Relaxed surfaces of TaNb38O40 (P1)

Miller indices refer to the conventional cell with roughly a = 12.7 Å, b = 12.7 Å, c = 7.3 Å, alpha = 101.1°, beta = 101.1°, gamma = 116.4°. A slab's termination, or an adsorbate's site, needn't be the most stable one. Unless it was free, the lattice is the bulk crystal's, which may come from another functional.

A (1-11) slab (76 Nb, 80 O and 2 Ta atoms), relaxed in r2SCAN with the first 58 atoms held:
158
Lattice="13.3584 0 0 -4.0043 12.7422 0 0 0 26.4393" pbc="T T F"
O 10.016 2.447 11.236
O 3.349 2.454 11.232
O 7.991 8.809 11.257
Nb 3.334 0.355 11.449
Nb 10.022 0.34 11.456
Nb 1.334 6.714 11.455
O 8.02 4.619 11.672
Ta 5.946 8.874 11.692
O -0.658 10.993 11.676
O 6.008 10.961 11.695
Nb 1.339 2.521 11.891
Nb -0.649 8.89 11.893
O 8.02 0.429 12.118
O -0.671 6.79 12.119
O 6.019 6.823 12.119
Nb -0.667 4.691 12.346
Nb 6.02 4.71 12.332
Nb -2.666 11.067 12.34
O -0.66 2.592 12.566
O 6.019 2.605 12.557
O 4.042 8.961 12.561
Nb 6.014 0.499 12.77
Nb 12.703 0.487 12.779
Nb 10.684 6.867 12.791
O 4.012 4.76 12.999
O 2.01 11.139 13.003
O 8.689 11.127 13.017
Nb 10.693 2.676 13.228
Nb 2.021 9.036 13.212
Nb 8.88 9.026 13.175
O 4.015 0.564 13.442
O 2.001 6.938 13.446
O 8.684 6.933 13.451
Nb 1.995 4.832 13.642
Nb 8.693 4.838 13.67
Nb 6.696 11.4 13.659
O 6.655 9.092 13.811
O 2.009 2.733 13.889
O 8.687 2.732 13.888
O 0.017 9.104 13.888
Nb 2.017 0.631 14.119
Nb 8.685 0.627 14.116
Nb 6.686 6.808 14.143
O 0.002 4.902 14.339
O -1.981 11.272 14.332
O 4.689 11.273 14.33
Nb 6.685 2.786 14.555
Nb -1.992 9.173 14.556
Nb 4.501 9.184 14.629
O 0.008 0.709 14.779
O -1.988 7.069 14.78
O 4.684 7.079 14.751
Nb 4.674 4.976 14.996
Nb 11.355 4.969 15
Nb 2.691 11.34 14.994
O 4.675 2.87 15.201
O 11.359 2.869 15.223
O 9.366 9.245 15.221
O -2.755 9.772 7.096
O 4.726 10.199 7.502
Nb 4.386 12.106 7.489
O 6.505 4.191 7.779
O 11.039 6.2 7.779
Nb 4.405 8.287 8.044
O 8.905 12.616 8.028
O 6.623 0.043 8.136
O 4.599 6.301 8.13
Nb -2.089 8.247 8.059
Nb -0.144 1.887 8.254
O 11.215 2.196 8.303
Nb 9.277 10.406 8.364
Nb 4.667 4.203 8.469
Nb 11.308 4.295 8.491
Nb 10.75 0.046 8.602
O 4.616 2.143 8.605
O 2.563 8.507 8.635
Nb 4.654 0.088 8.943
O 7.224 10.713 8.861
O 2.646 4.392 9.038
Nb 9.345 6.464 8.96
O 0.657 10.731 9.038
Nb 9.368 2.32 9.313
O 7.327 6.526 9.294
Nb 7.336 8.634 9.307
Nb 0.649 8.656 9.312
O 2.67 0.157 9.487
Nb 7.281 4.384 9.518
O 0.662 6.562 9.498
Nb 5.255 10.69 9.614
Nb 0.757 4.561 9.668
O 7.363 2.298 9.849
O 0.768 2.422 9.899
O -1.342 8.659 9.929
Nb 7.356 0.193 10.047
Nb 0.653 0.259 10.1
Nb 5.315 6.566 10.053
O -3.347 10.896 10.263
O -1.326 4.509 10.361
Nb 9.98 8.775 10.444
O 3.316 10.824 10.428
Nb 5.333 2.376 10.504
Nb 3.362 8.723 10.578
O 10.003 6.658 10.849
O 12.027 0.266 10.874
O 3.355 6.636 10.854
Nb 3.322 4.529 10.987
Nb 9.981 4.551 10.952
Nb 1.3 10.937 10.961
Nb 11.392 0.749 15.472
Nb 4.688 0.783 15.461
Nb 2.7 7.113 15.451
O 9.366 5.071 15.64
O 0.672 11.419 15.607
O 7.418 11.383 15.611
Nb 2.683 2.919 15.931
Nb 0.673 9.315 15.9
O 7.427 7.22 16.027
O 9.369 0.986 16.073
O 0.672 7.206 16.112
Nb 7.407 9.333 16.08
Nb 0.684 5.108 16.403
Nb 7.374 5.124 16.4
Nb -1.295 11.513 16.413
O 5.403 9.202 16.535
O 0.645 3.009 16.613
O 7.312 3.018 16.574
Nb 7.332 0.907 16.808
Nb 0.765 0.925 16.915
O 5.344 5.176 16.972
Nb -1.259 7.42 16.953
O 3.379 11.525 17.007
Nb 11.975 3.102 17.111
Nb 10.04 9.448 17.106
O -3.347 11.524 17.144
Nb 3.418 9.333 17.174
O 5.41 0.99 17.404
O 3.355 7.303 17.413
Ta 3.313 5.231 17.639
Nb 10.029 5.21 17.57
O 10.109 7.344 17.638
Nb 7.916 11.573 17.601
O 3.421 3.177 17.836
O 1.503 9.565 17.824
Nb 10.122 0.969 18.025
Nb 3.369 1.088 17.983
Nb 8.068 7.387 17.956
O 1.486 5.297 18.169
O 10.255 3.173 18.279
O -0.589 11.761 18.336
Nb 8.13 3.472 18.386
Nb -0.339 9.718 18.382
Nb 6.168 9.641 18.468
Nb 4.588 11.716 18.635
O 1.522 1.138 18.656
Nb 6.087 5.581 18.8
O -0.763 7.881 18.789
O 6.44 7.534 19.149
O 6.581 11.799 19.152

A (1-11) slab (76 Nb, 80 O and 2 Ta atoms), relaxed in r2SCAN with the first 61 atoms held:
158
Lattice="13.3584 0 0 -4.0043 12.7422 0 0 0 26.2325" pbc="T T F"
Nb -0.668 3.979 11.026
Nb 6.001 3.994 11.018
Nb 4.002 10.353 11.025
O 6.014 1.89 11.246
O 10.688 8.258 11.242
O 12.68 1.857 11.265
Ta 8.614 12.513 11.262
Nb 4.007 6.16 11.461
Nb 2.019 12.529 11.463
O 10.688 4.068 11.688
O 1.997 10.429 11.688
O 8.687 10.462 11.689
Nb 4.006 1.963 11.909
Nb 2.001 8.331 11.915
Nb 8.688 8.349 11.901
O 2.008 6.231 12.136
O 8.687 6.244 12.127
O 6.709 12.6 12.131
Nb 2.012 4.126 12.348
Nb 8.682 4.138 12.339
Nb -0.006 10.506 12.361
O 2.003 2.024 12.587
O 8.682 2.036 12.573
O 6.68 8.399 12.569
Nb -1.81 12.665 12.744
Nb 0.003 6.315 12.797
Nb 4.689 12.675 12.781
O 6.683 4.203 13.012
O -2.007 10.572 13.021
O 4.669 10.577 13.016
Nb 0.01 2.297 13.228
Nb -1.998 8.477 13.239
Nb 4.663 8.471 13.212
O 9.323 12.731 13.38
O 6.689 0.001 13.457
O -2.003 6.371 13.458
O 4.677 6.372 13.458
Nb 4.685 4.27 13.689
Nb 11.353 4.266 13.685
Nb 9.354 10.447 13.713
O 4.692 2.169 13.902
O 11.362 2.17 13.9
O 2.67 8.541 13.908
Nb 4.68 0.07 14.126
Nb 9.353 6.425 14.124
Nb 11.173 0.081 14.199
O 2.675 4.348 14.349
O 0.68 10.708 14.349
O 7.351 10.718 14.321
Nb 9.363 2.237 14.563
Nb 0.664 8.608 14.569
Nb 7.342 8.615 14.566
O 2.68 0.142 14.79
O 0.668 6.508 14.793
O 7.343 6.509 14.771
Nb 0.665 4.405 15.009
Nb 7.358 4.412 15.006
Nb 5.351 10.78 15.005
O 0.67 2.309 15.238
O 7.356 2.314 15.226
O -1.339 8.67 15.238
O 0.185 5.721 7.293
O 0.256 9.95 7.316
O 7.393 9.776 7.618
Nb 7.065 11.706 7.621
Nb 0.584 11.912 7.679
O 2.468 3.485 7.753
O 9.178 3.643 7.781
Nb 2.147 5.735 7.878
Nb 2.63 1.3 8.03
Nb 0.557 7.871 8.003
O 7.279 5.791 8.144
Nb 7.145 7.787 8.096
O 5.25 12.197 8.146
O 0.548 1.631 8.354
Nb 7.357 3.684 8.484
Nb 0.415 3.781 8.463
Nb -1.372 10.11 8.508
O 7.288 1.61 8.624
O 5.262 7.999 8.637
Nb -3.436 12.247 8.814
Nb -1.164 5.953 8.865
O 9.96 10.107 8.873
Nb 3.336 12.281 8.873
O 5.311 3.811 9.062
O 3.365 10.179 9.067
Nb 12.048 1.558 9.29
O 10.087 5.952 9.335
Nb 10.039 8.019 9.321
Nb 3.323 8.165 9.287
Nb 9.944 3.841 9.534
O 3.336 6.006 9.486
O 1.324 12.302 9.511
Nb 7.978 10.212 9.636
Nb 3.421 3.886 9.728
O 10.029 1.748 9.855
O 3.404 1.761 9.857
O 1.323 8.299 9.913
Nb 8.034 6.01 10.061
Nb -0.727 12.389 10.067
Nb 6.05 12.39 10.102
O 1.346 3.79 10.377
O -0.73 10.281 10.426
O 6.011 10.275 10.443
Nb 7.994 1.847 10.52
Nb -0.655 8.18 10.534
Nb 6.004 8.173 10.586
O -2.702 12.436 10.831
O -0.716 6.094 10.861
O 6.041 6.086 10.853
Nb 7.393 0.22 15.49
Nb 5.358 6.559 15.494
O -1.332 4.612 15.634
O -3.304 10.869 15.615
O 3.327 10.85 15.595
Nb 0.754 0.257 15.662
Nb 3.319 8.74 15.9
Nb 5.361 2.409 15.966
Nb 10.031 8.761 16.003
O 12.057 0.133 16.095
O 9.995 6.649 16.12
O 3.326 6.655 16.129
Nb 9.977 4.549 16.373
Nb 3.459 4.574 16.449
Nb 1.4 10.946 16.443
O 8.005 8.862 16.542
O 10.019 2.422 16.585
O 3.301 2.481 16.649
Nb 9.998 0.226 16.76
Nb 3.44 0.401 16.91
O 8.071 4.643 16.964
Nb 1.368 6.88 16.963
O 6.011 10.937 16.976
Nb -0.678 8.857 17.123
Nb 1.214 2.515 17.186
Ta 6.036 8.864 17.168
O -0.611 10.958 17.161
O 8.081 0.397 17.41
O 6.079 6.828 17.399
Nb 6.033 4.698 17.548
Nb -2.638 11.017 17.51
Nb -0.644 4.568 17.597
O -0.622 6.768 17.636
O 6.111 2.614 17.829
O 4.186 9 17.855
Nb 6.042 0.524 17.997
Nb 12.815 0.545 18.014
Nb 10.708 7.058 18.019
Nb 11.191 2.617 18.231
O 4.202 4.768 18.21
Nb 2.331 9.153 18.397
Nb 8.758 9.24 18.416
O 2.087 11.196 18.363
O 4.203 0.579 18.664
O -0.157 2.683 18.724
O 9.052 11.252 18.684
O 1.865 7.324 18.805
O 9.419 7.684 19.335

A (-111) slab (76 Nb, 80 O and 2 Ta atoms), relaxed in r2SCAN with the first 61 atoms held:
158
Lattice="13.3584 0 0 4.0183 12.7532 0 0 0 26.2094" pbc="T T F"
Nb 1.338 3.088 11.005
Nb 3.352 9.464 10.988
Nb 10.023 9.469 11.011
O 6.014 3.719 11.224
O 12.694 3.727 11.241
O 14.703 10.088 11.23
Nb 10.7 4.423 11.269
Nb 6.025 10.728 11.446
Nb 12.686 10.7 11.44
O 2.024 4.977 11.673
O 8.694 4.976 11.671
O 10.693 11.36 11.675
Nb 6.695 5.604 11.895
Nb 8.687 11.986 11.898
Nb 15.365 11.986 11.89
O 4.688 6.236 12.11
O 11.36 6.244 12.119
O 6.684 12.616 12.128
Nb 0.656 0.495 12.34
Nb 7.355 0.494 12.339
Nb 2.686 6.873 12.329
O 11.996 1.143 12.581
O 7.348 7.504 12.563
O 14.04 7.504 12.556
Ta 9.951 1.564 12.709
Nb 3.356 1.752 12.78
Nb 12.03 8.128 12.778
O 8.046 2.387 13.003
O 3.351 8.766 12.987
O 10.03 8.769 13.003
Nb 6.025 3.006 13.213
Nb 12.885 2.969 13.207
Nb 8.025 9.402 13.21
O 4.021 3.647 13.441
O 10.66 3.572 13.419
O 6.019 10.023 13.442
O 12.699 10.024 13.442
Nb 2.012 4.28 13.666
Nb 8.505 4.351 13.687
Nb 4.017 10.649 13.679
O 13.37 4.911 13.885
O 8.691 11.288 13.891
O 15.366 11.268 13.88
Nb 4.668 5.546 14.104
Nb 13.368 11.915 14.109
Nb 11.423 5.702 14.169
O 9.362 6.171 14.317
O 4.689 12.547 14.334
O 11.356 12.535 14.327
Nb 14.024 6.8 14.545
Nb 5.338 0.424 14.559
Nb 7.354 6.801 14.562
O 10.023 1.071 14.745
O 3.334 1.057 14.774
O 5.352 7.437 14.765
Nb 1.33 1.697 14.994
Nb 3.346 8.055 14.981
Nb 10.035 8.059 14.996
O 6.005 2.319 15.209
O 12.688 2.322 15.216
O 14.706 8.691 15.211
O 6.741 0.418 7.295
O 2.735 1.751 7.278
Nb 10.402 6.127 7.622
O 8.462 6.403 7.618
O 13.269 0.249 7.737
Nb 12.532 12.267 7.657
O 2.064 6.542 7.763
Nb 6.172 12.628 7.863
Nb 4.67 0.75 7.986
Nb 11.136 0.747 8.015
Nb 6.639 7.24 8.089
O 4.689 7.707 8.127
O 11.4 7.722 8.13
Nb 0.816 2.115 8.448
O 12.084 2.631 8.352
Nb 7.389 1.92 8.488
Nb 2.654 8.269 8.466
O 7.398 8.974 8.627
O 14.051 8.954 8.605
Nb 3.362 2.973 8.846
Nb 10.046 3.234 8.832
O 8.001 3.851 8.875
Nb 12.056 9.52 8.856
O 3.387 10.187 9.04
O 10.044 10.128 9.054
Nb 5.982 4.405 9.306
Nb 12.554 4.428 9.285
O 3.996 4.985 9.317
Nb 8.136 10.777 9.274
Nb 2.022 5.754 9.515
O 6.074 11.412 9.47
O 12.68 11.432 9.485
Nb 8.685 5.716 9.635
Nb 4.028 11.968 9.713
O 13.359 6.297 9.847
O 15.362 12.614 9.836
O 8.867 12.646 9.898
Nb 4.665 6.928 10.044
Nb 9.359 0.599 10.054
Nb 11.349 6.908 10.09
O 0.541 1.221 10.366
O 7.354 1.251 10.404
O 9.343 7.573 10.434
Nb 5.331 1.815 10.516
Nb 14.062 8.211 10.502
Nb 7.338 8.212 10.577
O 3.368 2.501 10.843
O 9.994 2.46 10.837
O 5.339 8.807 10.837
Nb 5.993 9.317 15.492
Nb 12.699 9.287 15.471
O 2.13 3.541 15.616
O 8.693 3.537 15.587
O 10.7 9.974 15.583
Nb 10.709 2.862 15.654
Nb 8.691 10.619 15.89
Nb 15.395 10.568 15.945
Nb 6.686 4.182 15.967
O 4.683 4.855 16.097
O 11.211 4.858 16.074
O 6.697 11.233 16.119
Nb 2.694 5.516 16.356
Nb 4.669 11.729 16.43
Nb 11.371 11.787 16.423
O 7.404 6.085 16.527
O 14.01 6.106 16.563
O 16.082 12.514 16.628
Nb 11.932 6.793 16.735
Nb 10.038 0.246 16.881
Nb 3.477 0.289 16.94
O 3.349 7.308 16.942
O 10.006 7.385 16.949
O 7.972 0.95 17.133
Nb 5.984 1.635 17.101
Nb 12.724 1.744 17.168
Nb 8.002 7.995 17.163
O 6.01 8.566 17.379
O 12.665 8.573 17.388
Nb 8.637 2.861 17.486
Nb 4.011 9.241 17.532
O 3.976 2.224 17.609
Nb 1.887 2.895 17.577
O 8.692 9.744 17.83
O 15.36 9.791 17.811
Nb 11.372 4.022 17.999
Nb 4.872 4.063 17.996
Nb 13.391 10.483 17.977
Nb 13.834 4.93 18.211
O 4.623 10.968 18.194
O 11.406 11.061 18.344
Ta 7.538 5.283 18.362
Nb 9.384 11.463 18.383
O 13.998 12.227 18.636
O 13.291 2.998 18.708
O 9.334 4.437 18.659
O 7.768 12.442 18.784
O 5.894 5.114 19.31

A (11-1) slab (76 Nb, 80 O and 2 Ta atoms), relaxed in r2SCAN with the first 58 atoms held:
158
Lattice="13.3566 0 0 -4.0081 12.7564 0 0 0 26.4211" pbc="T T F"
O 3.333 1.049 11.223
O 10.018 1.051 11.211
O 8.013 7.433 11.223
Nb 3.344 3.152 11.434
Nb 10.021 3.155 11.428
Nb 1.341 9.529 11.443
O 3.368 5.27 11.685
O 10.022 5.257 11.659
O 8.016 11.641 11.657
Nb 3.155 7.382 11.816
Nb 5.34 0.953 11.882
Nb 10.014 7.365 11.877
O 12.022 3.084 12.093
O 3.342 9.468 12.105
O 10.028 9.465 12.114
Ta 5.341 4.974 12.302
Nb -3.332 11.57 12.311
Nb 3.34 11.563 12.322
O 0.671 0.915 12.535
O 7.347 0.912 12.545
O 5.345 7.206 12.541
O -1.335 7.289 12.545
Nb 0.66 3.015 12.778
Nb 7.349 3.014 12.768
Nb 5.349 9.577 12.782
O 0.662 5.121 12.984
O 7.319 5.126 12.978
O -1.335 11.495 12.996
Nb 9.355 0.853 13.206
Nb 0.672 7.223 13.215
Nb 7.533 7.225 13.275
O 2.67 2.932 13.43
O 0.662 9.329 13.433
O 7.349 9.324 13.421
Nb 9.335 5.046 13.64
Nb 0.668 11.431 13.659
Nb 7.343 11.427 13.652
O 4.676 0.776 13.879
O 11.361 0.778 13.86
O 2.675 7.151 13.867
Nb 4.681 2.879 14.09
Nb 11.35 2.879 14.086
Nb 9.35 9.251 14.108
O 4.687 4.991 14.293
O 11.343 4.979 14.308
O 2.673 11.364 14.316
Nb 0.004 0.706 14.535
Nb -1.987 7.079 14.542
Nb 4.611 7.075 14.723
O 4.668 9.183 14.75
O 6.681 2.79 14.763
O -1.997 9.186 14.759
Nb -0.005 4.898 14.974
Nb -2.009 11.292 14.99
Nb 4.682 11.286 14.973
O 2.012 0.639 15.197
O 8.678 0.637 15.199
O 6.675 6.989 15.188
O 5.098 5.721 7.298
O 5.231 9.989 7.28
Nb 4.754 3.764 7.652
O 11.234 6.072 7.653
Nb 3.241 9.908 7.8
O 9.523 12.055 7.776
Nb 4.821 7.829 7.969
Nb 6.789 1.65 8.055
Nb -1.682 7.905 8.059
O -1.94 9.941 8.101
O 8.91 1.356 8.155
O 0.117 3.484 8.257
Nb 4.771 11.903 8.412
Nb -1.986 12.01 8.449
Nb 6.719 5.569 8.498
O 2.071 1.327 8.597
O 0.159 7.757 8.615
Nb 1.955 3.416 8.789
O 8.76 5.53 8.808
Nb 6.566 9.767 8.832
Nb 8.688 3.394 8.867
O 2.009 5.518 9.035
O 0.058 11.916 9.032
Nb 10.63 1.282 9.324
Nb 2.075 7.537 9.268
Nb 8.689 7.637 9.335
O 8.661 9.712 9.292
O 2.034 9.723 9.431
O 4.01 3.353 9.463
Nb 10.753 5.603 9.493
Nb 8.769 11.859 9.519
Nb 1.979 11.841 9.624
O 12.659 1.189 9.812
O 5.971 1.197 9.864
O 4.058 7.397 9.908
Nb -0.658 3.294 10.021
Nb -2.645 9.697 10.028
Nb 6.036 3.301 10.05
O -0.666 5.391 10.323
O 6.072 5.406 10.439
Nb 6.064 7.528 10.352
O 4.019 11.916 10.363
Nb 1.342 1.097 10.482
Nb -0.676 7.5 10.537
O 8.029 3.248 10.799
O -0.676 9.608 10.83
O 6.072 9.576 10.825
Nb 1.366 5.296 10.972
Nb -0.665 11.715 10.977
Nb 6.04 11.682 10.964
Nb 1.978 2.716 15.443
Nb 8.643 2.736 15.48
Nb -0.039 9.122 15.475
O 2.02 4.824 15.568
O 8.659 4.841 15.583
O 6.684 11.202 15.562
Nb 2.024 6.913 15.844
Nb 3.993 0.554 15.932
Nb 8.646 6.952 15.985
O 1.98 9.015 16.004
O 10.694 2.696 16.073
O 8.666 9.092 16.195
Nb 8.668 11.215 16.336
Nb 3.982 4.75 16.361
Nb 2.013 11.128 16.39
O 12.78 0.61 16.529
O 10.68 6.839 16.511
O 6.026 0.48 16.587
Nb -0.58 2.747 16.764
Nb 3.92 8.882 16.811
Nb 5.94 2.57 16.914
O -0.671 4.748 16.933
O -2.675 11.096 16.952
Nb 8.031 0.505 17.121
O 5.987 4.713 17.132
Nb -0.685 6.844 17.121
Nb 6.007 6.816 17.116
O 1.311 2.576 17.393
O -0.682 8.921 17.397
Nb 8.008 4.646 17.476
Nb -0.689 11.024 17.494
O 5.898 8.913 17.56
O 3.28 0.324 17.829
O 1.227 6.691 17.793
Nb 5.401 10.993 17.824
Nb 9.969 2.484 17.943
Nb 3.332 2.39 17.959
Ta 7.924 8.629 18.041
O 9.875 0.385 18.144
Nb 11.874 0.082 18.18
O 3.265 4.488 18.284
O 1.281 10.973 18.3
Nb 3.073 6.475 18.37
Nb 9.908 6.46 18.373
O 7.591 10.771 18.379
O 9.706 4.401 18.643
O 5.167 2.375 18.655
O 3.394 8.387 18.916
Nb 3.052 10.295 18.94
O 9.229 8.023 19.315

A (1-10) slab (38 Nb, 40 O and 1 Ta atoms), relaxed in r2SCAN with the first 26 atoms held:
79
Lattice="7.3183 0 0 2.4484 12.4391 0 0 0 25.7219" pbc="T T F"
Nb 1.222 1.916 11.176
O 4.882 1.919 11.186
O 2.447 0.249 11.597
Nb 6.106 0.24 11.587
Nb 3.66 6.47 11.592
O 7.317 6.463 11.603
O 2.453 11.008 12.017
Nb 6.105 11.008 12.021
O 2.445 3.115 12.422
Nb 6.106 3.114 12.421
Nb 3.669 9.331 12.416
O 7.328 9.333 12.421
O 4.889 7.661 12.833
Nb 8.556 7.664 12.823
O 2.438 5.975 13.239
O 7.338 12.206 13.25
Nb 6.092 5.985 13.262
Nb 3.68 12.205 13.254
Nb 3.669 4.311 13.663
O 7.325 4.311 13.661
Nb 1.212 2.617 14.065
O 4.882 2.626 14.07
O 2.454 8.861 14.077
Nb 6.107 8.861 14.085
O 2.452 0.963 14.496
Nb 6.114 0.961 14.488
O 2.553 4.242 7.484
O 7.514 2.805 7.74
Nb 6.259 4.353 7.678
Nb 3.804 2.89 8.012
O 4.931 1.105 8.243
Nb 1.245 1.18 8.436
O 2.447 7.502 8.417
Nb 6.112 7.336 8.484
O 4.932 11.976 8.642
Nb 8.56 12.006 8.813
Nb 1.362 4.018 9.036
O 2.401 10.312 9.112
O 4.971 4.023 9.189
Nb 6.004 10.361 9.22
O 7.327 8.673 9.415
Nb 3.566 8.644 9.454
Nb 3.685 0.729 9.892
Nb 8.582 6.976 9.897
O 7.311 0.743 9.962
O 4.857 6.92 9.961
O 2.476 5.285 10.316
Nb 6.226 5.288 10.284
Nb 3.64 3.552 10.748
Nb 8.514 9.842 10.726
O 7.359 3.601 10.807
O 4.865 9.807 10.795
O 4.883 5.473 14.835
Nb 1.233 5.49 14.924
O 2.491 11.708 14.895
Nb 6.156 11.753 14.992
Nb 3.697 10.038 15.338
O 7.364 10.025 15.27
O 7.338 2.195 15.716
Nb 3.705 2.085 15.777
O 4.914 8.403 15.811
Nb 8.567 8.374 15.855
Nb 6.131 6.7 16.055
O 2.488 6.707 16.206
Nb 8.46 11.346 16.412
Ta 3.632 5.006 16.482
O 7.333 5.065 16.605
O 4.845 11.196 16.579
Nb 1.252 3.401 17.023
O 4.874 3.422 17.06
Nb 6.035 1.765 17.217
O 7.355 7.873 17.186
O 2.354 1.682 17.433
Nb 4.055 7.418 17.488
Nb 3.465 0.089 17.569
O 2.481 4.469 18
Nb 5.807 5.037 18.062
O 7.944 12.412 18.101
O 4.943 6.538 18.996
